Relaxed surfaces of Ge3SnO8 (Immm)

Miller indices refer to the conventional cell with roughly a = 5.9 Å, b = 6.4 Å, c = 6.4 Å. A slab's termination, or an adsorbate's site, needn't be the most stable one. Unless it was free, the lattice is the bulk crystal's, which may come from another functional.

A (010) slab (12 Ge, 32 O and 4 Sn atoms), relaxed in r2SCAN:
48
Lattice="5.9148 0 0 0 6.3215 0 0 0 26.3467" pbc="T T F"
O 2.957 0 6.997
O 0 0 7.116
Ge 1.526 0 8.101
Ge 4.389 0 8.101
O 1.59 1.954 8.196
O 4.324 1.954 8.196
O 1.59 4.368 8.196
O 4.324 4.368 8.196
Sn 0 3.161 8.446
Ge 2.957 3.161 8.569
O 2.957 0 9.439
O 0 0 9.538
O 0 3.161 10.424
O 2.957 3.161 10.379
Ge 0 0 11.386
Sn 2.957 0 11.452
O 1.384 1.271 11.556
O 4.53 1.271 11.556
O 1.384 5.05 11.556
O 4.53 5.05 11.556
Ge 1.455 3.161 11.669
Ge 4.459 3.161 11.669
O 0 3.161 12.83
O 2.957 3.161 12.801
O 0 0 13.546
O 2.957 0 13.516
Ge 1.502 0 14.678
Ge 4.413 0 14.678
O 1.573 1.89 14.79
O 4.342 1.89 14.79
O 1.573 4.432 14.79
O 4.342 4.432 14.79
Sn 0 3.161 14.895
Ge 2.957 3.161 14.96
O 2.957 0 15.923
O 0 0 15.967
O 2.957 3.161 16.808
O 0 3.161 16.908
Ge 0 0 17.778
Sn 2.957 0 17.9
O 1.367 1.207 18.151
O 4.548 1.207 18.151
Ge 1.431 3.161 18.245
Ge 4.484 3.161 18.245
O 1.367 5.115 18.151
O 4.548 5.115 18.151
O 2.957 3.161 19.231
O 0 3.161 19.35

A (001) slab (12 Ge, 32 O and 4 Sn atoms), relaxed in r2SCAN:
48
Lattice="5.9148 0 0 0 6.4231 0 0 0 26.2881" pbc="T T F"
O 1.332 0 7.05
O 4.583 0 7.05
Sn 2.957 0 8.132
Ge 0 0 8.215
O 2.957 2.074 8.233
O 2.957 4.349 8.233
O 0 2.041 8.348
O 0 4.382 8.348
Ge 1.481 3.212 8.574
Ge 4.433 3.212 8.574
O 1.428 0 9.593
O 4.487 0 9.593
O 1.584 3.212 10.369
O 4.331 3.212 10.369
Ge 1.468 0 11.431
Ge 4.446 0 11.431
O 0 1.202 11.502
O 0 5.221 11.502
O 2.957 1.23 11.567
O 2.957 5.194 11.567
Sn 0 3.212 11.688
Ge 2.957 3.212 11.67
O 1.588 3.212 12.9
O 4.327 3.212 12.9
O 1.37 0 13.388
O 4.545 0 13.388
Ge 0 0 14.618
Sn 2.957 0 14.6
O 0 1.982 14.721
O 0 4.441 14.721
O 2.957 2.009 14.786
O 2.957 4.414 14.786
Ge 1.489 3.212 14.857
Ge 4.426 3.212 14.857
O 1.374 0 15.919
O 4.541 0 15.919
O 1.53 3.212 16.695
O 4.385 3.212 16.695
Ge 1.476 0 17.714
Ge 4.439 0 17.714
O 2.957 1.17 17.941
O 2.957 5.253 17.941
O 0 1.138 18.055
Ge 2.957 3.212 18.073
O 0 5.285 18.055
Sn 0 3.212 18.156
O 1.625 3.212 19.238
O 4.289 3.212 19.238

A (011) slab (9 Ge, 24 O and 3 Sn atoms), relaxed in r2SCAN with the first 12 atoms held:
36
Lattice="5.3899 0 0 -2.1445 4.9449 0 0 0 27.2968" pbc="T T F"
O 2.872 1.653 11.645
O -0.881 4.116 11.662
Ge -0.973 2.427 12.498
Ge 0.632 4.872 12.498
O 0.539 3.183 13.335
O 4.321 0.702 13.351
O 1.618 0.589 13.851
O 3.349 3.226 13.851
Sn 1.743 2.394 14.751
Ge -2.024 4.866 14.751
O 0.137 1.561 15.651
O 1.868 4.198 15.651
O 3.005 1.565 7.007
O -0.738 4.022 7.083
Ge 2.671 0.046 7.988
Ge 4.266 2.476 7.988
O 4.403 0.648 8.662
O 0.598 3.145 8.844
O 1.731 0.763 9.381
O 3.234 3.054 9.381
Ge 1.665 2.445 10.237
Sn -2.076 4.9 10.237
O 0.181 1.754 11.142
O 1.708 4.081 11.142
O 2.933 1.613 16.193
O -0.824 4.078 16.151
Ge -0.934 2.356 17.009
Ge 0.712 4.865 17.009
O 4.413 0.641 17.822
O 0.663 3.102 17.812
O 1.875 0.621 18.43
O 3.422 2.977 18.43
Ge 1.713 2.413 19.18
Sn -2.012 4.858 19.335
O 0.544 1.598 20.268
O 1.996 3.81 20.268

A (112) slab (15 Ge, 40 O and 5 Sn atoms), relaxed in r2SCAN with the first 21 atoms held:
60
Lattice="5.3899 0 0 0.5819 8.7122 0 0 0 27.0167" pbc="T T F"
O 5.091 8.252 11.305
O 1.618 3.691 11.355
Ge 5.51 4.727 11.78
O 4.012 5.764 12.205
O 0.539 1.203 12.254
Ge 1.214 8.037 12.412
O 1.309 6.119 12.574
O 3.349 1.433 12.719
Sn 1.743 2.611 13.059
O 5.527 3.789 13.398
O 2.758 7.816 13.543
Ge 2.854 5.898 13.705
O 2.946 4.02 13.863
O 5.445 8.17 13.912
Ge 3.366 0.495 14.337
O 1.868 1.532 14.762
O 4.367 5.683 14.812
Ge 4.459 3.805 14.97
O 4.555 1.887 15.132
O 1.786 5.913 15.276
Sn 5.57 7.091 15.616
O 4.549 0.628 6.789
O 5.364 6.091 7.315
Ge 5.209 7.858 7.64
O 1.686 1.251 7.696
Sn 5.356 2.225 7.9
O 3.872 3.432 8.183
O 1.271 3.819 8.542
O 1.305 7.586 8.618
Ge 1.088 5.627 8.695
O 3.851 7.956 8.816
Ge 1.738 0.38 9.257
O 2.721 5.434 9.55
O 0.115 1.287 9.683
Ge 2.86 3.523 9.69
O 2.858 1.655 10.082
O 5.451 5.678 10.171
Sn 3.836 6.862 10.539
O 2.318 8.085 10.883
O 4.316 3.363 10.984
Ge 4.423 1.447 11.18
O 0.684 3.59 16.005
O 3.947 8.274 15.989
Ge 0.735 1.721 16.244
O 1.319 8.542 16.468
O 3.453 3.967 16.557
Ge 1.826 4.845 16.859
O 5.686 5.986 17.309
O 2.244 1.49 17.455
O 2.843 6.442 17.609
Ge 2.769 8.357 17.601
O 5.013 1.796 17.728
Sn 3.439 2.987 18.495
O 1.767 4.053 18.456
Ge 4.357 6.068 18.467
O 4.365 7.924 18.731
Ge 5.001 0.579 19.055
O 1.691 8.444 19.163
O 4.352 4.655 19.403
O 3.983 1.664 19.974
